Relaxed crystal structures

Mg(BH4)2 (P-3m1), relaxed in vdW-DF-cx:
{"group": "P-3m1", "cell": {"a": 4.588, "c": 5.814}, "sites": [["Mg", "1a", 0, 0, 0], ["B", "2d", "1/3", "2/3", 0.2728], ["H", "2d", "1/3", "2/3", 0.4797], ["H", "6i", 0.1867, 0.8133, 0.2021]]}

Mg(BF4)2 (P-3m1), relaxed in vdW-DF-cx:
{"group": "P-3m1", "cell": {"a": 5.16, "c": 5.802}, "sites": [["Mg", "1a", 0, 0, 0], ["B", "2d", "1/3", "2/3", 0.2877], ["F", "2d", "1/3", "2/3", 0.521], ["F", "6i", 0.1842, 0.8158, 0.1964]]}

Mg(ClO4)2 (P-3), relaxed in vdW-DF-cx:
{"group": "P-3", "cell": {"a": 4.918, "c": 7.227}, "sites": [["Mg", "1a", 0, 0, 0], ["Cl", "2d", "1/3", "2/3", 0.2416], ["O", "2d", "1/3", "2/3", 0.4379], ["O", "6g", 0.305, 0.3732, 0.1694]]}

Mg(BF4)2 (P-3m1), relaxed in vdW-DF-cx:
{"group": "P-3m1", "cell": {"a": 5.313, "c": 4.926}, "sites": [["Mg", "1a", 0, 0, 0], ["B", "2d", "1/3", "2/3", 0.1398], ["F", "2d", "1/3", "2/3", 0.8614], ["F", "6i", 0.1866, 0.8134, 0.2376]]}

Mg(BF4)2 (P-3m1), relaxed in r2SCAN+rVV10:
{"group": "P-3m1", "cell": {"a": 5.25, "c": 4.631}, "sites": [["Mg", "1a", 0, 0, 0], ["B", "2d", "1/3", "2/3", 0.143], ["F", "2d", "1/3", "2/3", 0.8488], ["F", "6i", 0.1862, 0.8138, 0.2454]]}

Mg(BF4)2 (P-3m1), relaxed in r2SCAN+rVV10:
{"group": "P-3m1", "cell": {"a": 5.086, "c": 5.48}, "sites": [["Mg", "1a", 0, 0, 0], ["B", "2d", "1/3", "2/3", 0.2992], ["F", "2d", "1/3", "2/3", 0.5451], ["F", "6i", 0.1835, 0.8165, 0.2045]]}
